Relaxed surfaces of Hg4MgTe5 (I-4)

Miller indices refer to the conventional cell with roughly a = 10.2 Å, c = 6.4 Å. A slab's termination, or an adsorbate's site, needn't be the most stable one. Unless it was free, the lattice is the bulk crystal's, which may come from another functional.

A (100) slab (12 Hg, 3 Mg and 15 Te atoms), relaxed in r2SCAN+rVV10:
30
Lattice="6.4243 0 0 0 10.1564 0 0 0 30.5503" pbc="T T F"
Te 5.086 9.021 7.94
Hg 3.21 0.671 8.366
Te 1.304 2.384 8.97
Hg 3.669 7.307 9.687
Te 4.991 4.909 9.821
Mg 0.029 0.142 10.071
Hg 3.113 3.239 11.053
Te 1.497 8.153 11.143
Te 4.725 1.035 12.081
Hg 6.225 5.937 12.085
Te 1.615 4.108 13.242
Hg 3.161 9.126 13.231
Hg 6.364 2.019 14.13
Te 4.822 7.096 14.243
Te 1.541 0 15.275
Mg 3.228 5.078 15.275
Te 4.822 3.06 16.307
Hg 6.364 8.137 16.421
Hg 3.161 1.031 17.319
Te 1.615 6.048 17.308
Hg 6.225 4.219 18.465
Te 4.725 9.121 18.469
Te 1.497 2.003 19.407
Hg 3.113 6.917 19.498
Mg 0.029 10.015 20.48
Te 4.991 5.247 20.729
Hg 3.669 2.849 20.863
Te 1.304 7.772 21.581
Hg 3.21 9.486 22.184
Te 5.086 1.136 22.611

A (132) slab (20 Hg, 5 Mg and 25 Te atoms), relaxed in r2SCAN+rVV10 with the first 10 atoms held:
50
Lattice="7.8673 0 0 -2.6214 18.5437 0 0 0 23.4715" pbc="T T F"
Te 2.622 0.927 11.734
Hg 2.617 3.717 11.732
Te 5.261 4.617 11.702
Hg 5.252 7.41 11.738
Hg 0.007 11.128 11.726
Te 2.628 12.092 11.736
Mg 2.623 14.835 11.734
Te 5.208 15.749 11.728
Hg 5.238 18.539 11.739
Te 0.016 8.335 11.769
Te 2.692 0.872 6.823
Te 0.082 8.303 6.811
Te 2.696 11.988 6.805
Te 5.328 15.694 6.836
Te 5.363 4.558 6.88
Mg 0.334 10.894 7.643
Hg 2.96 3.488 7.701
Hg 5.567 7.184 7.7
Hg 2.93 14.607 7.687
Hg -2.317 18.314 7.681
Hg 3.8 0.079 9.248
Mg 6.477 3.766 9.292
Hg 1.172 7.534 9.254
Hg 3.788 11.23 9.259
Hg -1.439 14.898 9.277
Te -1.36 12.063 9.427
Te 6.484 0.996 9.474
Te 1.22 4.691 9.465
Te 3.865 8.401 9.486
Te 1.253 15.795 9.514
Te 6.497 0.951 14.034
Te 1.238 4.701 14
Te 3.845 8.379 14.002
Te -1.388 12.119 13.98
Te 1.267 15.787 13.962
Hg 3.793 0.077 14.212
Hg 6.411 3.786 14.187
Mg 1.228 7.473 14.177
Hg 3.806 11.214 14.219
Hg -1.442 14.952 14.216
Hg 2.924 3.475 15.796
Hg 5.583 7.184 15.773
Hg 0.308 10.892 15.759
Hg 2.946 14.607 15.801
Mg -2.299 18.313 15.81
Te 5.321 4.564 16.633
Te 0.115 8.264 16.589
Te 2.689 0.85 16.65
Te 2.689 11.994 16.655
Te 5.338 15.725 16.659

A (210) slab (20 Hg, 5 Mg and 25 Te atoms), relaxed in r2SCAN+rVV10:
50
Lattice="6.4243 0 0 0 22.7104 0 0 0 23.4632" pbc="T T F"
Te 4.853 9.107 6.802
Te 4.882 13.617 6.834
Te 4.872 18.142 6.821
Te 4.88 22.693 6.792
Te 4.936 4.551 6.866
Mg 3.568 11.365 7.648
Hg 3.596 2.274 7.662
Hg 3.576 6.803 7.685
Hg 3.529 15.887 7.693
Hg 3.558 20.426 7.663
Hg 6.199 9.138 9.241
Mg 6.301 4.539 9.283
Hg 6.141 13.597 9.314
Hg 6.225 18.158 9.258
Hg 6.185 22.695 9.254
Te 1.465 2.268 9.413
Te 1.444 6.826 9.431
Te 1.513 11.375 9.435
Te 1.452 15.866 9.485
Te 1.49 20.438 9.476
Hg 3.111 2.243 11.708
Te 4.779 4.534 11.66
Hg 3.105 6.825 11.704
Te 4.791 9.084 11.732
Te 4.758 18.208 11.732
Mg 3.094 20.439 11.732
Te 4.758 22.67 11.731
Hg 3.105 11.343 11.759
Te 4.779 13.634 11.803
Hg 3.111 15.926 11.755
Te 1.452 2.302 13.978
Te 1.513 6.793 14.028
Te 1.444 11.342 14.032
Te 1.49 20.441 13.987
Hg 6.141 4.571 14.149
Te 1.465 15.901 14.051
Hg 6.225 0.01 14.205
Hg 6.199 9.03 14.222
Mg 6.301 13.629 14.181
Hg 6.185 18.184 14.209
Hg 3.529 2.282 15.77
Mg 3.568 6.804 15.816
Hg 3.576 11.366 15.779
Hg 3.596 15.895 15.801
Hg 3.558 20.453 15.8
Te 4.872 0.027 16.642
Te 4.882 4.551 16.629
Te 4.936 13.618 16.598
Te 4.853 9.062 16.661
Te 4.88 18.186 16.671

A (110) slab (16 Hg, 4 Mg and 20 Te atoms), relaxed in r2SCAN+rVV10 with the first 18 atoms held:
40
Lattice="6.4243 0 0 0 14.3633 0 0 0 28.6833" pbc="T T F"
Te 1.58 2.125 11.463
Te 4.792 9.307 11.463
Hg 0.002 4.316 12.18
Hg 3.214 11.497 12.18
Te 1.632 6.469 12.876
Te 4.845 13.651 12.876
Hg 3.211 1.429 13.617
Hg 6.423 8.611 13.617
Te 4.818 3.591 14.342
Te 1.606 10.773 14.342
Hg 3.211 5.753 15.066
Hg 6.423 12.935 15.066
Te 1.632 0.712 15.807
Te 4.845 7.894 15.807
Hg 0.002 2.866 16.504
Hg 3.214 10.048 16.504
Te 1.58 5.056 17.22
Te 4.792 12.238 17.22
Te 4.57 10.163 7.071
Te 5.175 0.558 8.192
Te 2.08 8.068 8.206
Hg 3.865 12.467 8.254
Hg 0.143 6.366 8.946
Hg 0.054 9.972 9.043
Hg 3.593 2.124 9.648
Te 4.576 4.874 10.048
Te 1.602 12.189 9.975
Mg 6.418 14.307 10.637
Mg 3.136 7.251 10.652
Mg 3.206 0.056 18.046
Mg 6.348 7.112 18.031
Te 1.364 9.489 18.635
Te 4.815 2.175 18.708
Hg 0.381 12.239 19.036
Hg 3.266 4.391 19.641
Hg 3.355 7.997 19.738
Hg 0.653 1.897 20.43
Te 5.292 6.295 20.477
Te 1.963 13.806 20.491
Te 1.358 4.2 21.613

A (100) slab (16 Hg, 4 Mg and 20 Te atoms), relaxed in r2SCAN+rVV10 with the first 14 atoms held:
40
Lattice="6.4243 0 0 0 10.1564 0 0 0 35.6285" pbc="T T F"
Te 4.792 7.085 14.276
Te 1.606 0 15.275
Mg 3.212 5.078 15.275
Te 4.792 3.072 16.274
Hg 6.423 8.115 16.291
Hg 3.214 1.016 17.316
Te 1.632 6.077 17.282
Hg 0.002 4.062 18.312
Te 4.845 9.157 18.347
Hg 3.211 7.119 19.337
Te 1.58 2.006 19.354
Mg 0 0 20.353
Te 4.818 5.078 20.353
Te 1.58 8.15 21.353
Te 5.1 8.979 7.945
Hg 3.239 0.646 8.371
Te 1.327 2.354 8.978
Hg 3.681 7.282 9.703
Te 5.015 4.891 9.853
Mg 0.065 0.097 10.062
Hg 3.12 3.236 11.061
Te 1.501 8.106 11.161
Te 4.764 1.029 12.056
Hg 6.209 5.89 12.153
Hg 3.191 9.148 13.181
Te 1.616 4.063 13.26
Hg 6.347 1.971 14.174
Hg 3.135 3.107 21.455
Te 4.828 1.016 22.369
Hg 6.403 6.086 22.448
Hg 2.997 9.345 23.475
Te 1.552 4.049 23.572
Te 4.713 7.129 24.468
Hg 6.332 1.843 24.567
Mg 3.277 4.981 25.566
Te 1.803 0.187 25.776
Hg 0.469 7.953 25.925
Te 4.54 2.724 26.65
Hg 0.027 4.433 27.257
Te 1.888 6.256 27.684
